Relaxed surfaces of P3N5 (Pnnm)

Miller indices refer to the conventional cell with roughly a = 7.4 Å, b = 7.5 Å, c = 5.3 Å. A slab's termination, or an adsorbate's site, needn't be the most stable one. Unless it was free, the lattice is the bulk crystal's, which may come from another functional.

A (010) slab (40 N and 24 P atoms), relaxed in r2SCAN with the first 26 atoms held:
64
Lattice="5.2618 0 0 0 7.4242 0 0 0 29.3611" pbc="T T F"
P 0 1.859 11.839
P 2.631 5.571 11.841
P 0 6.5 12.736
N 0 3.195 12.772
N 2.631 3.177 12.759
N 1.316 5.494 12.766
N 3.946 5.494 12.766
N 0 0.705 12.987
P 1.343 3.712 13.777
P 3.919 3.712 13.777
N 0 6.719 14.567
P 0 0.924 14.817
N 1.316 1.93 14.787
N 3.946 1.93 14.787
N 0 4.229 14.781
N 2.631 4.247 14.794
P 2.631 1.853 15.712
P 0 5.565 15.714
N 0 0.535 16.632
N 2.631 0.517 16.646
P 2.631 4.636 16.609
N 1.315 5.642 16.64
N 3.947 5.642 16.64
N 2.631 3.007 16.86
P 1.288 0 17.65
P 3.974 0 17.65
N 0 6.6 6.632
N 1.311 1.501 6.834
N 3.951 1.501 6.834
P 0 0.679 7.195
P 0 5.27 7.625
P 2.631 1.752 7.697
N 2.631 3.256 8.284
N 1.32 5.632 8.795
N 3.942 5.632 8.795
N 0 0.462 8.88
N 2.631 0.561 8.923
P 2.631 4.628 8.991
P 1.292 7.152 9.712
P 3.97 7.152 9.712
N 2.631 4.293 10.661
N 2.631 6.814 10.825
N 1.308 1.896 10.933
N 3.954 1.896 10.933
N 0 6.816 10.874
P 2.631 2.697 11.204
N 2.631 4.38 18.457
N 0 6.768 18.591
N 2.631 6.856 18.641
N 1.303 1.668 18.711
N 3.959 1.668 18.711
P 2.631 2.709 18.747
P 2.631 5.539 19.581
P 0 1.739 19.751
P 0 6.517 20.241
N 0 3.179 20.478
N 2.631 3.205 20.487
N 1.302 5.529 20.552
N 3.96 5.529 20.552
N 0 0.539 20.847
P 1.318 3.952 21.509
P 3.944 3.952 21.509
N 0 4.147 22.511
N 2.631 4.114 22.539

A (110) slab (40 N and 24 P atoms), relaxed in r2SCAN with the first 22 atoms held:
64
Lattice="5.2618 0 0 0 10.7298 0 0 0 25.7483" pbc="T T F"
N 1.316 1.735 10.782
N 3.946 1.735 10.782
N 0 10.134 11.262
N 2.631 10.137 11.285
P 0 2.452 11.487
N 2.631 7.788 11.818
N 1.315 5.641 12.18
N 3.947 5.641 12.18
N 0 3.399 12.837
P 2.631 9.096 12.821
N 0 1.282 12.912
P 0 5.026 12.876
P 2.631 6.315 12.927
P 0 10.385 12.872
N 1.315 9.77 13.568
N 3.947 9.77 13.568
N 2.631 7.623 13.93
P 0 2.228 14.261
N 0 5.276 14.486
N 2.631 5.273 14.464
N 1.316 2.946 14.967
N 3.946 2.946 14.967
N 1.32 0.352 6.909
N 3.941 0.352 6.909
N 0 8.733 7.461
P 0 10.425 7.463
P 2.631 0.806 7.646
N 2.631 2.352 8.315
P 0 8.045 8.859
N 0 0.072 9.149
N 2.631 0.054 9.186
N 0 6.13 9.56
N 1.294 8.497 9.696
N 3.968 8.497 9.696
P 2.631 2.422 9.89
N 2.631 6.228 9.881
P 2.631 7.853 10.183
P 1.319 10.606 10.233
P 3.943 10.606 10.233
N 2.631 4.067 10.297
P 1.291 5.204 10.327
P 3.97 5.204 10.327
N 0 4.06 10.514
N 0 0.621 15.234
P 1.291 10.207 15.421
P 3.97 10.207 15.421
N 2.631 0.614 15.451
P 1.319 4.804 15.515
P 3.943 4.804 15.515
P 2.631 7.557 15.565
P 2.631 2.259 15.858
N 2.631 9.183 15.867
N 1.294 6.914 16.052
N 3.968 6.914 16.052
N 0 9.281 16.188
N 0 4.609 16.599
N 2.631 4.627 16.562
P 0 7.366 16.889
N 2.631 2.329 17.433
P 2.631 3.875 18.102
P 0 4.985 18.286
N 0 6.678 18.288
N 1.32 4.329 18.839
N 3.941 4.329 18.839

A (021) slab (80 N and 48 P atoms), relaxed in r2SCAN with the first 40 atoms held:
128
Lattice="7.4242 0 0 0 13.0674 0 0 0 26.186" pbc="T T F"
N 0.705 6.42 10.897
P 5.571 3.622 11.534
N 5.494 5.23 11.5
P 1.853 10.155 11.532
N 5.642 11.765 11.499
N 1.782 2.013 11.568
N 1.93 8.548 11.567
N 6.719 7.357 12.17
N 3.177 4.167 12.273
P 3.712 5.807 12.329
N 4.229 7.484 12.342
N 0.517 10.708 12.284
P 4.636 10.687 12.255
P 0 12.385 12.297
N 6.889 0.958 12.353
P 0.924 7.505 12.371
N 3.007 10.835 12.457
P 1.859 1.502 13.092
N 5.494 3.112 13.059
N 1.93 6.428 13.127
P 5.565 8.037 13.094
N 5.642 9.645 13.06
N 1.782 12.963 13.126
N 4.417 11.772 13.729
P 6.5 2.034 13.815
N 3.195 2.056 13.844
N 0.535 8.582 13.833
P 3.712 3.732 13.857
N 4.247 5.373 13.913
P 0 10.222 13.889
P 2.788 11.92 13.931
N 6.907 11.899 13.902
N 0.705 2.183 14.016
N 5.494 0.992 14.619
N 5.642 7.527 14.618
N 1.93 4.31 14.686
P 1.853 5.917 14.652
N 1.782 10.843 14.687
P 5.571 12.452 14.654
N 6.719 3.119 15.289
N 5.543 11.302 6.628
N 2.034 8.056 6.71
N 0.479 10.295 6.815
N 3.586 12.998 6.764
P 1.789 9.55 6.926
N 0.346 4.078 7.301
P 4.172 11.624 7.284
N 6.918 6.836 7.362
N 4.317 6.794 7.451
N 3.058 10.352 7.526
P 6.462 10.353 7.525
P 2.906 7.301 7.848
P 2.691 0.498 7.931
P 0.188 5.546 7.916
N 5.731 9.065 7.96
P 5.649 7.472 8.058
N 1.458 12.692 8.215
N 5.526 2.905 8.268
N 1.816 6.182 8.433
P 7.05 3.303 8.555
N 3.181 1.67 8.776
N 6.816 11.317 9.027
N 4.28 11.478 9.038
P 4.729 1.943 9.198
N 0.421 2.037 9.209
N 3.16 8.372 9.166
N 6.927 5.064 9.322
P 3.428 10.035 9.302
P 0.864 11.948 9.441
N 5.462 0.596 9.636
N 5.527 7.29 9.819
N 1.912 10.687 9.947
P 5.562 12.146 9.887
N 2.064 4.125 9.961
P 1.901 5.681 10.012
N 4.338 2.783 10.649
P 6.515 6.187 10.642
P 3.997 7.861 10.621
N 3.24 6.309 10.709
N 4.248 9.593 10.745
N 0.56 12.857 10.728
P 0.18 1.729 10.809
P 2.778 3.232 10.987
N 6.972 3.178 11.117
N 0.453 6.362 15.069
P 4.647 6.307 15.199
P 7.244 7.811 15.377
N 3.176 13.015 15.441
N 4.185 3.231 15.477
P 0.909 3.353 15.544
N 3.086 6.757 15.537
N 6.864 9.75 15.459
P 3.427 1.679 15.565
P 5.523 3.859 16.174
N 5.361 5.415 16.225
N 5.513 11.92 16.239
P 1.862 10.461 16.299
N 1.897 2.25 16.367
N 1.962 8.944 16.55
P 6.56 10.659 16.745
N 0.497 4.476 16.864
P 3.996 12.572 16.884
N 4.264 1.168 17.02
N 7.003 7.503 16.977
P 2.695 7.597 16.988
N 3.144 11.129 17.148
N 0.608 11.29 17.159
N 4.243 7.869 17.41
P 0.374 6.237 17.631
N 5.608 3.358 17.753
N 1.898 6.634 17.918
N 5.966 9.916 17.971
P 1.775 2.068 18.128
N 1.693 0.475 18.226
P 4.518 2.238 18.338
P 7.236 3.994 18.271
P 4.733 9.042 18.255
N 3.108 2.746 18.735
P 0.962 12.254 18.662
N 4.366 12.255 18.66
N 0.506 2.704 18.824
N 7.078 5.461 18.885
P 3.253 10.983 18.902
P 5.635 13.057 19.26
N 3.838 9.609 19.422
N 6.945 12.312 19.371
N 5.39 1.484 19.476
N 1.881 11.305 19.558
